Relaxed surfaces of SiBe2Ni3 (P-3m1)

Miller indices refer to the conventional cell with roughly a = 3.8 Å, c = 4.6 Å. A slab's termination, or an adsorbate's site, needn't be the most stable one. Unless it was free, the lattice is the bulk crystal's, which may come from another functional.

A (11-20) slab (12 Be, 18 Ni and 6 Si atoms), relaxed in r2SCAN:
36
Lattice="4.6209 0 0 0 6.5258 0 0 0 23.3991" pbc="T T F"
Si 0 3.263 6.863
Be 1.518 1.095 7.034
Be 3.103 5.431 7.034
Ni 3.783 1.132 7.08
Ni 2.31 3.263 7.089
Ni 0.837 5.394 7.08
Si 0 0 8.818
Ni 2.31 0 8.896
Ni 0.778 2.194 8.915
Be 3.033 2.19 8.878
Be 1.588 4.336 8.878
Ni 3.843 4.332 8.915
Ni 3.827 1.077 10.721
Ni 0.794 5.449 10.721
Be 1.564 1.102 10.774
Si 0 3.263 10.795
Ni 2.31 3.263 10.77
Be 3.057 5.424 10.774
Si 0 0 12.604
Ni 2.31 0 12.63
Be 3.057 2.161 12.625
Be 1.564 4.365 12.625
Ni 0.794 2.186 12.678
Ni 3.827 4.339 12.678
Be 1.588 1.073 14.522
Ni 3.843 1.069 14.485
Ni 2.31 3.263 14.503
Ni 0.778 5.456 14.485
Be 3.033 5.453 14.522
Si 0 3.263 14.581
Ni 2.31 0 16.31
Ni 0.837 2.131 16.319
Ni 3.783 4.395 16.319
Be 3.103 2.168 16.365
Be 1.518 4.357 16.365
Si 0 0 16.536

A (10-12) slab (12 Be, 18 Ni and 6 Si atoms), relaxed in r2SCAN:
36
Lattice="3.7677 0 0 0 7.9961 0 0 0 23.4588" pbc="T T F"
Si 0 2.69 6.9
Be 0 7.977 7.048
Ni 1.884 1.395 7.089
Ni 1.884 3.984 7.114
Be 0 5.346 7.08
Ni 1.884 6.634 7.112
Si 1.884 0.013 8.864
Ni 0 1.38 8.94
Be 1.884 2.697 8.938
Ni 0 3.992 8.919
Be 1.884 5.307 8.86
Ni 0 6.657 8.94
Ni 1.884 3.992 10.744
Be 0 0.037 10.825
Ni 1.884 1.339 10.774
Be 0 2.664 10.791
Si 0 5.327 10.808
Ni 1.884 6.689 10.785
Be 1.884 7.981 12.634
Ni 0 1.329 12.674
Si 1.884 2.692 12.651
Ni 0 4.027 12.715
Be 1.884 5.354 12.667
Ni 0 6.679 12.685
Ni 1.884 1.361 14.519
Ni 1.884 4.026 14.54
Be 0 5.322 14.521
Ni 1.884 6.639 14.519
Si 0 0.01 14.595
Be 0 2.711 14.599
Ni 0 1.385 16.347
Ni 0 4.035 16.344
Be 1.884 0.042 16.411
Be 1.884 2.673 16.379
Ni 0 6.624 16.37
Si 1.884 5.328 16.559

A (10-10) slab (10 Be, 15 Ni and 5 Si atoms), relaxed in r2SCAN:
30
Lattice="3.7677 0 0 0 4.6209 0 0 0 29.2068" pbc="T T F"
Ni 0 0.917 7.22
Be 0 3.143 7.167
Si 1.884 4.576 7.862
Ni 1.884 2.32 8.104
Be 0 1.599 9.246
Ni 0 3.839 9.207
Ni 1.884 0.718 10.195
Be 1.884 3 10.247
Ni 0 2.326 11.349
Si 0 0.024 11.362
Be 1.884 1.557 12.4
Ni 1.884 3.829 12.423
Ni 0 0.811 13.52
Be 0 3.062 13.518
Si 1.884 0 14.603
Ni 1.884 2.31 14.603
Be 0 1.558 15.689
Ni 0 3.81 15.687
Ni 1.884 0.792 16.784
Be 1.884 3.064 16.807
Si 0 4.596 17.844
Ni 0 2.295 17.858
Be 1.884 1.621 18.96
Ni 1.884 3.903 19.011
Ni 0 0.781 20
Be 0 3.022 19.96
Ni 1.884 2.301 21.103
Si 1.884 0.045 21.345
Be 0 1.478 22.04
Ni 0 3.703 21.987

A (10-11) slab (20 Be, 30 Ni and 10 Si atoms), relaxed in r2SCAN:
60
Lattice="5.9622 0 0 -2.3809 7.1493 0 0 0 27.3068" pbc="T T F"
Ni 1.62 0.534 7.263
Be -0.041 1.935 7.631
Be -1.235 5.567 7.638
Ni 2.966 6.921 8.001
Si 3.591 1.189 8.115
Ni 4.115 3.372 8.102
Si 2.346 4.753 8.222
Ni 1.801 2.581 8.764
Ni 0.64 6.172 8.764
Be 0.027 3.983 9.017
Be 1.126 0.37 9.264
Ni 5.341 1.815 9.699
Ni -1.774 5.328 9.707
Be 2.443 6.758 10.149
Be 3.585 3.19 10.207
Ni 3.039 1.008 10.51
Ni 1.804 4.573 10.514
Si 1.206 2.376 10.973
Si 0.015 5.97 10.978
Ni 0.587 0.193 11.425
Ni -0.587 3.774 11.409
Be 4.751 1.588 11.892
Be 3.556 5.147 11.88
Ni 2.974 2.977 12.331
Ni 1.797 6.551 12.308
Be 2.428 0.803 12.755
Be 1.226 4.383 12.776
Ni 0.629 2.192 13.216
Ni -0.567 5.771 13.22
Si -1.173 3.578 13.641
Si 0.003 0.004 13.666
Ni 4.162 1.389 14.091
Ni 2.977 4.96 14.087
Be 1.185 6.348 14.531
Be 2.364 2.779 14.551
Ni 1.818 0.605 14.976
Ni 0.614 4.18 14.999
Be 0.04 1.994 15.415
Be -1.145 5.584 15.427
Ni 4.205 3.388 15.881
Ni 2.998 6.957 15.898
Si 3.585 1.205 16.334
Si 2.396 4.76 16.329
Ni 1.753 2.573 16.797
Ni 0.607 6.158 16.792
Be 1.207 0.391 17.1
Be -0.032 3.973 17.157
Ni -0.549 1.766 17.608
Ni -1.777 5.402 17.6
Be 3.666 3.211 18.043
Be 2.384 6.748 18.29
Ni 2.99 1.001 18.543
Ni 1.771 4.559 18.543
Si 0.065 5.977 19.084
Ni 0.677 0.21 19.205
Si 1.201 2.392 19.192
Ni -0.555 3.81 19.306
Be 4.832 1.646 19.675
Be 3.645 5.164 19.669
Ni 3.172 3.047 20.044
